Relaxed structures: P63/mmc Mg(10-10) on Pnma HfSi(110)

5 cells of Mg(10-10) on 2 of HfSi(110), with [0001] along [001]; the film is strained by −0.4% and −0.5% in the plane and +0.4% along its normal. The learned potential PET-MAD placed the film on the substrate, for up to three pairs of terminations. DFT then relaxed up to 6 Å on each side of the interface, with the rest of the substrate held and the rest of the film rigid, and the same atoms of each slab alone.

The interface (Hf28Mg50Si28), relaxed in r2SCAN+rVV10:
106
Lattice="5.2181 0 0 0 15.6349 0 0 0 38.4" pbc="T T F"
Hf 0.558 3.127 7.201
Hf 0.558 10.945 7.201
Si 3.159 2.282 7.307
Si 3.159 10.099 7.307
Si 0.707 5.711 7.549
Si 0.707 13.528 7.549
Hf 3.233 4.872 8.199
Hf 3.233 12.689 8.199
Hf 1.944 0.091 8.625
Hf 1.944 7.909 8.625
Si 4.516 7.13 8.87
Si 4.516 14.948 8.87
Si 1.917 2.651 9.351
Si 1.917 10.468 9.351
Hf 4.574 1.857 9.748
Hf 4.574 9.675 9.748
Hf 0.628 4.856 10.223
Hf 0.628 12.674 10.223
Si 3.322 4.045 10.709
Si 3.322 11.863 10.709
Si 0.685 7.429 10.935
Si 0.685 15.247 10.935
Hf 3.244 6.631 11.358
Hf 3.244 14.448 11.358
Hf 1.956 1.8 11.886
Hf 1.956 9.617 11.886
Si 4.492 1 12.301
Si 4.492 8.818 12.301
Si 1.864 4.413 12.566
Si 1.874 12.225 12.61
Hf 4.556 3.6 13.01
Hf 4.556 11.422 13.035
Hf 0.646 6.617 13.51
Hf 0.646 14.428 13.538
Si 3.279 5.824 13.902
Si 3.325 13.627 13.982
Si 0.713 1.374 14.227
Si 0.717 9.21 14.226
Hf 3.259 0.571 14.684
Hf 3.255 8.378 14.688
Hf 1.971 3.579 15.103
Hf 1.954 11.433 15.208
Si 4.518 2.796 15.552
Si 4.503 10.612 15.581
Si 1.889 14.047 15.949
Si 1.923 6.092 15.977
Hf 4.56 5.374 16.131
Hf 4.556 13.213 16.393
Hf 0.656 8.309 16.726
Hf 0.657 0.692 16.807
Si 3.376 7.45 17.384
Si 3.339 15.463 17.379
Si 0.648 3.421 17.514
Si 0.577 10.87 17.609
Hf 3.174 2.436 17.763
Hf 3.139 10.047 17.755
Mg 2.086 13.049 18.443
Mg 5.048 5.632 19.131
Mg 4.998 14.87 19.469
Mg 5.055 8.899 19.658
Mg 4.645 11.975 19.708
Mg 0.109 2.284 19.816
Mg 2.389 7.352 20.026
Mg 2.521 0.687 20.338
Mg 2.548 4.085 20.375
Mg 2.265 10.505 20.621
Mg 5.057 7.074 22.105
Mg 5.095 4.009 22.288
Mg 5.171 13.383 22.268
Mg 5.097 0.79 22.354
Mg 5.005 10.281 22.39
Mg 2.471 2.43 23.142
Mg 2.467 5.582 23.149
Mg 2.438 8.661 23.157
Mg 2.514 14.921 23.183
Mg 2.488 11.843 23.303
Mg 5.09 2.424 25.078
Mg 5.09 5.551 25.078
Mg 5.09 8.678 25.078
Mg 5.09 11.805 25.078
Mg 5.09 14.932 25.078
Mg 2.481 0.861 25.988
Mg 2.481 3.988 25.988
Mg 2.481 7.115 25.988
Mg 2.481 10.242 25.988
Mg 2.481 13.369 25.988
Mg 5.094 0.861 27.84
Mg 5.094 3.988 27.84
Mg 5.094 7.115 27.84
Mg 5.094 10.242 27.84
Mg 5.094 13.369 27.84
Mg 2.484 2.424 28.701
Mg 2.484 5.551 28.701
Mg 2.484 8.678 28.701
Mg 2.484 11.805 28.701
Mg 2.484 14.932 28.701
Mg 5.095 2.421 30.623
Mg 5.095 5.548 30.623
Mg 5.095 8.675 30.623
Mg 5.095 11.802 30.623
Mg 5.095 14.929 30.623
Mg 2.487 0.858 31.397
Mg 2.487 3.985 31.397
Mg 2.487 7.112 31.397
Mg 2.487 10.239 31.397
Mg 2.487 13.366 31.397

The strained slab of P63/mmc Mg(10-10) alone (Mg50), relaxed in r2SCAN+rVV10:
50
Lattice="5.2181 0 0 0 15.6349 0 0 0 25.6" pbc="T T F"
Mg 5.052 2.402 6.937
Mg 5.052 5.529 6.937
Mg 5.052 8.656 6.937
Mg 5.052 11.783 6.937
Mg 5.052 14.91 6.937
Mg 2.442 0.837 7.71
Mg 2.442 3.964 7.71
Mg 2.442 7.091 7.71
Mg 2.442 10.218 7.71
Mg 2.442 13.345 7.71
Mg 5.048 0.84 9.632
Mg 5.048 3.967 9.632
Mg 5.048 7.094 9.632
Mg 5.048 10.221 9.632
Mg 5.048 13.348 9.632
Mg 2.438 2.404 10.493
Mg 2.438 5.53 10.493
Mg 2.438 8.658 10.493
Mg 2.438 11.784 10.493
Mg 2.438 14.911 10.493
Mg 5.044 2.402 12.344
Mg 5.044 5.529 12.344
Mg 5.044 8.656 12.344
Mg 5.044 11.783 12.344
Mg 5.044 14.91 12.344
Mg 2.435 0.839 13.254
Mg 2.435 3.966 13.254
Mg 2.435 7.093 13.254
Mg 2.435 10.22 13.254
Mg 2.435 13.347 13.254
Mg 5.048 0.839 15.106
Mg 5.048 3.966 15.106
Mg 5.048 7.093 15.106
Mg 5.048 10.22 15.106
Mg 5.048 13.347 15.106
Mg 2.438 2.402 15.967
Mg 2.438 5.529 15.967
Mg 2.438 8.656 15.967
Mg 2.438 11.783 15.967
Mg 2.438 14.91 15.967
Mg 5.05 2.399 17.889
Mg 5.05 5.526 17.889
Mg 5.05 8.653 17.889
Mg 5.05 11.78 17.889
Mg 5.05 14.907 17.889
Mg 2.441 0.836 18.663
Mg 2.441 3.963 18.663
Mg 2.441 7.09 18.663
Mg 2.441 10.217 18.663
Mg 2.441 13.344 18.663

The interface (Hf28Mg50Si28), relaxed in r2SCAN+rVV10:
106
Lattice="5.2181 0 0 0 15.6349 0 0 0 38.4" pbc="T T F"
Si 0.659 5.686 7.033
Si 0.659 13.504 7.033
Hf 3.254 4.975 7.677
Hf 3.254 12.793 7.677
Hf 1.991 0.054 8.166
Hf 1.991 7.872 8.166
Si 4.563 7.2 8.291
Si 4.563 15.018 8.291
Si 1.952 2.686 8.582
Si 1.952 10.503 8.582
Hf 4.59 1.875 9.248
Hf 4.59 9.693 9.248
Hf 0.633 4.86 9.667
Hf 0.633 12.678 9.667
Si 3.315 4.039 10.117
Si 3.315 11.857 10.117
Si 0.682 7.442 10.407
Si 0.682 15.26 10.407
Hf 3.247 6.635 10.803
Hf 3.247 14.452 10.803
Hf 1.964 1.833 11.29
Hf 1.964 9.65 11.29
Si 4.498 1.013 11.764
Si 4.498 8.831 11.764
Si 1.889 4.419 12.025
Si 1.889 12.236 12.025
Hf 4.564 3.598 12.455
Hf 4.564 11.415 12.455
Hf 0.667 6.63 12.953
Hf 0.668 14.44 12.974
Si 3.342 5.823 13.37
Si 3.344 13.635 13.392
Si 0.747 1.397 13.671
Si 0.746 9.232 13.658
Hf 3.288 0.577 14.135
Hf 3.286 8.4 14.132
Hf 1.974 3.615 14.583
Hf 1.974 11.434 14.622
Si 4.51 2.801 15.02
Si 4.515 10.616 15.061
Si 1.937 6.228 15.292
Si 1.931 14.04 15.325
Hf 4.598 5.407 15.703
Hf 4.607 13.236 15.763
Hf 0.681 0.596 16.233
Hf 0.683 8.386 16.159
Si 3.306 15.431 16.825
Si 3.366 7.543 16.866
Si 0.681 3.168 16.954
Si 0.721 10.9 17.048
Hf 3.225 2.418 17.332
Hf 3.254 10.146 17.418
Hf 1.927 5.355 17.756
Hf 1.991 13.159 17.8
Si 4.471 4.691 18.309
Si 4.513 12.366 18.328
Mg 5.009 14.867 18.922
Mg 0.758 8.091 19.222
Mg 0.412 2.232 19.4
Mg 2.512 0.276 19.807
Mg 0.947 11.028 19.825
Mg 3.275 6.637 20.327
Mg 3.071 3.386 20.387
Mg 0.708 5.174 20.405
Mg 3.422 9.674 20.604
Mg 3.155 13.008 20.666
Mg 0.208 0.305 22.057
Mg 0.483 12.884 22.415
Mg 0.281 3.348 22.536
Mg 0.54 9.766 22.484
Mg 0.333 6.795 22.587
Mg 2.923 5.026 23.18
Mg 2.889 1.852 23.254
Mg 3.004 8.191 23.337
Mg 3.076 11.343 23.3
Mg 2.982 14.479 23.329
Mg 0.375 1.94 25.192
Mg 0.375 5.067 25.192
Mg 0.375 8.194 25.192
Mg 0.375 11.321 25.192
Mg 0.375 14.448 25.192
Mg 2.984 0.376 26.103
Mg 2.984 3.503 26.103
Mg 2.984 6.63 26.103
Mg 2.984 9.757 26.103
Mg 2.984 12.884 26.103
Mg 0.378 0.376 27.954
Mg 0.378 3.503 27.954
Mg 0.378 6.63 27.954
Mg 0.378 9.757 27.954
Mg 0.378 12.884 27.954
Mg 2.987 1.94 28.815
Mg 2.987 5.067 28.815
Mg 2.987 8.194 28.815
Mg 2.987 11.32 28.815
Mg 2.987 14.447 28.815
Mg 0.38 1.936 30.738
Mg 0.38 5.063 30.738
Mg 0.38 8.19 30.738
Mg 0.38 11.317 30.738
Mg 0.38 14.444 30.738
Mg 2.99 0.374 31.511
Mg 2.99 3.501 31.511
Mg 2.99 6.628 31.511
Mg 2.99 9.755 31.511
Mg 2.99 12.882 31.511
